Relaxed structures: P4/mbm YB4(001) on R-3m AgScO2(01-12)

2 cells of YB4(001) on 5 of AgScO2(01-12), with [100] along [20-2-1]; the film is strained by +1.8% and +0.8% in the plane and −0.2% along its normal. The learned potential PET-MAD placed the film on the substrate, for up to three pairs of terminations. DFT then relaxed up to 6 Å on each side of the interface, with the rest of the substrate held and the rest of the film rigid, and the same atoms of each slab alone.

The interface (35 Ag, 96 B, 70 O, 35 Sc and 24 Y atoms), relaxed in r2SCAN+rVV10:
260
Lattice="3.1994 6.4604 0 -12.7975 6.4604 0 0 0 44.8" pbc="T T F"
O -6.4 3.623 7.217
O -3.201 3.623 7.217
O -0.001 3.623 7.217
O -9.599 10.083 7.217
O -6.4 10.083 7.217
Ag -3.2 1.649 7.797
Ag -0.001 1.649 7.797
Sc -7.997 4.682 7.807
Sc -4.798 4.682 7.807
Sc -1.598 4.682 7.807
Sc 1.601 4.682 7.807
Ag -9.599 8.11 7.797
Ag -6.4 8.11 7.797
Ag -3.2 8.11 7.797
Sc -7.997 11.142 7.807
O -9.598 6.079 8.242
O -6.399 6.079 8.242
O -3.199 6.079 8.242
O 0 6.079 8.242
O -9.598 12.54 8.242
O -7.998 4.469 9.82
O -4.799 4.469 9.82
O -1.599 4.469 9.82
O 1.6 4.469 9.82
O -7.998 10.929 9.82
Sc -9.598 5.757 10.326
Sc -6.399 5.757 10.326
Sc -3.2 5.757 10.326
Sc 0 5.757 10.326
Sc -9.598 12.217 10.326
Ag -4.798 2.486 10.402
Ag -1.599 2.486 10.402
Ag -11.197 8.946 10.402
Ag -7.998 8.946 10.402
Ag -4.798 8.946 10.402
O -11.197 6.96 10.938
O -7.997 6.96 10.938
O -4.798 6.96 10.938
O -1.599 6.96 10.938
O 1.601 6.96 10.938
O -9.598 5.272 12.397
O -6.399 5.272 12.397
O -3.199 5.272 12.397
O 0 5.272 12.397
O -9.598 11.732 12.397
Ag -6.399 3.292 12.988
Ag -3.199 3.292 12.988
Ag 0 3.292 12.988
Sc -11.198 6.522 12.988
Sc -7.999 6.522 12.988
Sc -4.799 6.522 12.988
Sc -1.6 6.522 12.988
Sc 1.6 6.522 12.988
Ag -9.598 9.752 12.988
Ag -6.399 9.752 12.988
O 0 1.311 13.579
O -9.598 7.772 13.579
O -6.399 7.772 13.579
O -3.199 7.772 13.579
O 0 7.772 13.579
O -11.198 6.064 15.052
O -7.999 6.064 15.052
O -4.799 6.064 15.052
O -1.6 6.064 15.052
O 1.6 6.064 15.052
Sc 0 0.854 15.643
Ag -7.999 4.084 15.643
Ag -4.799 4.084 15.643
Ag -1.6 4.084 15.643
Ag 1.6 4.084 15.643
Sc -9.598 7.314 15.643
Sc -6.399 7.314 15.643
Sc -3.199 7.314 15.643
Sc 0 7.314 15.643
Ag -7.999 10.544 15.643
O -1.6 2.103 16.233
O -11.198 8.564 16.233
O -7.999 8.564 16.233
O -4.799 8.564 16.233
O -1.6 8.564 16.233
O 0 0.396 17.707
O -9.598 6.856 17.707
O -6.399 6.856 17.707
O -3.199 6.856 17.707
O 0 6.856 17.707
Sc -1.6 1.646 18.298
Ag -9.598 4.876 18.298
Ag -6.399 4.876 18.298
Ag -3.199 4.876 18.298
Ag 0 4.876 18.298
Sc -11.198 8.106 18.298
Sc -7.999 8.106 18.298
Sc -4.799 8.106 18.298
Sc -1.6 8.106 18.298
Ag -9.598 11.336 18.298
O -3.199 2.896 18.889
O 0 2.896 18.889
O -9.598 9.356 18.889
O -6.399 9.356 18.889
O -3.199 9.356 18.889
O -1.572 1.24 20.331
O -1.614 7.631 20.357
O -11.215 7.665 20.367
O -7.992 7.693 20.381
O -4.826 7.684 20.371
Ag 1.596 5.73 20.82
Sc -3.157 2.445 20.923
Ag -7.985 5.724 20.937
Ag -4.812 5.678 20.887
Sc -9.606 8.901 20.937
Sc -3.226 8.866 20.933
Ag -8.035 12.128 20.942
Sc -0.027 2.461 20.97
Ag -1.618 5.637 20.96
Sc -6.405 8.962 21.023
O 1.568 3.764 21.341
O -4.769 3.672 21.428
O -8.033 10.135 21.536
O -4.772 10.231 21.556
O -1.627 3.68 21.666
O -3.137 1.886 22.908
O -3.283 8.555 23.013
O 0.125 2.148 23.07
O -9.778 8.593 23.052
O -6.348 8.623 23.107
Sc 1.551 3.73 23.336
Sc -4.782 3.146 23.368
Ag -0.159 6.393 23.506
Ag -9.749 6.567 23.464
Ag -6.194 6.611 23.51
Ag 0.016 0.168 23.554
Sc -4.704 10.051 23.617
Sc -8.149 9.725 23.653
Sc -1.536 3.103 23.871
O -9.586 11.111 23.85
O -6.004 4.604 23.997
O -6.509 11.031 24.027
O -0.125 4.471 24.179
Ag -2.996 7.136 24.609
O -3.491 3.499 24.902
Y -4.839 4.954 26.041
Y -0.375 8.064 26.174
Y -11.19 8.299 26.171
Y -6.754 11.181 26.191
B -1.027 1.732 26.562
B -7.473 4.766 26.638
B -2.648 6.53 26.625
B -8.902 9.641 26.553
B -0.032 0.857 27.82
B -0.218 2.713 27.841
B -6.636 5.902 27.837
B -1.366 6.155 27.826
B 1.415 7.107 27.825
B -10.223 10.082 27.796
B -8.706 10.963 27.828
B -1.98 2.51 27.885
B 0.89 4.04 27.933
B -6.432 4.063 27.891
B -2.917 5.259 27.851
B -8.385 5.699 27.892
B 0.319 5.759 27.942
B -11.438 6.227 27.912
B -9.778 6.778 27.933
B -3.868 6.857 27.86
B -2.32 7.759 27.865
B -9.285 8.478 27.86
B -7.75 9.367 27.875
B -4.99 10.294 27.942
B -5.032 3.001 27.967
B -3.385 3.565 28.023
B -5.546 7.255 27.965
B -6.085 8.955 28.012
B -0.997 1.664 29.024
B -2.605 6.499 29.026
B -9.012 9.742 29.029
B -7.396 4.902 29.064
Y -1.139 4.31 29.903
Y -4.793 5.051 29.877
Y 2.332 5.482 29.89
Y -7.546 7.526 29.926
Y -0.414 7.964 29.882
Y -11.186 8.29 29.869
Y -4.069 8.706 29.926
Y -6.833 11.188 29.89
B -1 1.66 30.663
B -7.396 4.907 30.681
B -2.601 6.502 30.666
B -9.017 9.749 30.665
B -0.009 0.862 31.864
B -2 2.464 31.867
B -0.194 2.668 31.867
B -5.051 2.995 31.866
B -3.357 3.562 31.865
B 0.878 4.038 31.866
B -6.408 4.093 31.864
B -2.929 5.264 31.865
B -8.399 5.694 31.867
B 0.312 5.752 31.868
B -6.593 5.898 31.867
B -11.45 6.225 31.866
B -1.361 6.202 31.865
B -9.756 6.792 31.865
B -3.849 6.817 31.869
B 1.388 7.116 31.865
B -5.521 7.268 31.866
B -2.278 7.753 31.868
B -9.328 8.494 31.865
B -6.087 8.982 31.868
B -7.759 9.432 31.865
B -10.247 10.047 31.869
B -5.011 10.347 31.865
B -8.677 10.983 31.868
B -1.004 1.662 33.058
B -7.403 4.892 33.058
B -2.603 6.508 33.059
B -9.002 9.738 33.059
Y -1.197 4.289 33.893
Y -4.793 5.054 33.889
Y 2.381 5.495 33.891
Y -7.596 7.519 33.893
Y -0.417 7.955 33.889
Y -11.192 8.284 33.889
Y -4.017 8.725 33.891
Y -6.816 11.185 33.889
B -1.006 1.661 34.68
B -7.404 4.892 34.68
B -2.604 6.508 34.679
B -9.003 9.738 34.679
B -3.364 3.563 35.746
B -9.763 6.793 35.746
B -5.044 2.99 35.75
B 0.868 4.058 35.818
B 0.321 5.725 35.821
B -11.443 6.22 35.75
B -5.531 7.288 35.818
B -6.077 8.955 35.821
B 0.022 0.883 35.873
B -2.034 2.438 35.873
B -0.189 2.652 35.873
B -6.376 4.114 35.873
B -2.968 5.266 35.871
B -8.433 5.668 35.873
B -6.588 5.882 35.873
B -1.362 6.206 35.874
B -3.849 6.807 35.873
B 1.377 7.132 35.875
B -2.245 7.748 35.874
B -9.367 8.496 35.871
B -7.76 9.436 35.874
B -10.248 10.037 35.873
B -5.022 10.362 35.875
B -8.643 10.978 35.874
B -1.005 1.662 37.134
B -7.404 4.892 37.134
B -2.608 6.505 37.134
B -9.007 9.735 37.134
Y -1.287 4.26 37.532
Y 2.47 5.526 37.533
Y -7.685 7.49 37.532
Y -3.929 8.757 37.533

The strained slab of P4/mbm YB4(001) alone (96 B and 24 Y atoms), relaxed in r2SCAN+rVV10:
120
Lattice="3.1994 6.4604 0 -12.7975 6.4604 0 0 0 25.6" pbc="T T F"
Y -4.849 5.238 7.097
Y -0.403 7.891 7.097
Y -11.248 8.468 7.097
Y -6.802 11.121 7.097
B -1.026 1.719 7.519
B -7.425 4.949 7.519
B -2.626 6.564 7.515
B -9.025 9.794 7.515
B -0.043 0.902 8.789
B -2.009 2.536 8.789
B -0.255 2.752 8.791
B -5.049 3.056 8.831
B -3.402 3.612 8.831
B -6.442 4.132 8.789
B -2.925 5.322 8.791
B -8.408 5.766 8.789
B -6.654 5.982 8.791
B -1.391 6.203 8.787
B -11.447 6.286 8.831
B -9.801 6.842 8.831
B -3.861 6.926 8.787
B 1.402 7.146 8.792
B -2.327 7.807 8.791
B -9.323 8.552 8.791
B -7.79 9.433 8.787
B -10.26 10.156 8.787
B -4.996 10.376 8.792
B -8.726 11.037 8.791
B 0.853 4.089 8.896
B 0.294 5.809 8.897
B -5.546 7.319 8.896
B -6.105 9.04 8.897
B -1.026 1.719 9.979
B -7.425 4.95 9.979
B -2.626 6.565 9.98
B -9.025 9.795 9.98
Y -1.174 4.357 10.849
Y -4.811 5.12 10.805
Y 2.321 5.541 10.849
Y -7.573 7.587 10.849
Y -0.439 8.008 10.806
Y -11.21 8.351 10.805
Y -4.078 8.772 10.849
Y -6.838 11.238 10.806
B -1.026 1.72 11.608
B -7.425 4.95 11.608
B -2.627 6.565 11.609
B -9.025 9.795 11.609
B -0.031 0.918 12.802
B -2.021 2.52 12.805
B -0.215 2.723 12.805
B -5.072 3.05 12.804
B -3.378 3.617 12.802
B -6.429 4.148 12.802
B 0.857 4.093 12.804
B -2.95 5.319 12.803
B -8.42 5.75 12.805
B 0.291 5.807 12.806
B -6.614 5.953 12.805
B -11.471 6.28 12.804
B -1.382 6.257 12.803
B -9.777 6.847 12.802
B -3.87 6.872 12.806
B 1.366 7.172 12.802
B -5.542 7.323 12.804
B -2.299 7.808 12.806
B -9.349 8.55 12.803
B -6.108 9.037 12.806
B -7.78 9.487 12.803
B -10.269 10.103 12.806
B -5.032 10.402 12.802
B -8.698 11.038 12.806
B -1.025 1.717 13.996
B -7.424 4.948 13.996
B -2.624 6.563 13.996
B -9.023 9.793 13.996
Y -1.218 4.344 14.831
Y -4.814 5.109 14.827
Y 2.36 5.55 14.829
Y -7.617 7.574 14.831
Y -0.438 8.01 14.827
Y -11.213 8.339 14.827
Y -4.038 8.78 14.829
Y -6.837 11.241 14.827
B -1.027 1.717 15.617
B -7.425 4.947 15.617
B -2.625 6.563 15.617
B -9.024 9.793 15.617
B -5.065 3.045 16.688
B -3.385 3.618 16.684
B -11.464 6.275 16.688
B -9.784 6.848 16.684
B 0.001 0.939 16.811
B -2.055 2.493 16.811
B -0.21 2.707 16.811
B 0.847 4.113 16.755
B -6.397 4.169 16.811
B -2.989 5.321 16.808
B -8.454 5.723 16.811
B 0.3 5.78 16.759
B -6.609 5.937 16.811
B -1.383 6.261 16.812
B -3.87 6.863 16.811
B 1.355 7.187 16.812
B -5.552 7.343 16.755
B -2.266 7.803 16.811
B -9.388 8.551 16.808
B -6.098 9.01 16.759
B -7.782 9.492 16.812
B -10.269 10.093 16.811
B -5.043 10.418 16.812
B -8.665 11.034 16.811
B -1.026 1.717 18.072
B -7.425 4.948 18.072
B -2.63 6.56 18.072
B -9.028 9.79 18.072
Y -1.308 4.315 18.47
Y 2.449 5.582 18.47
Y -7.706 7.545 18.47
Y -3.95 8.812 18.47
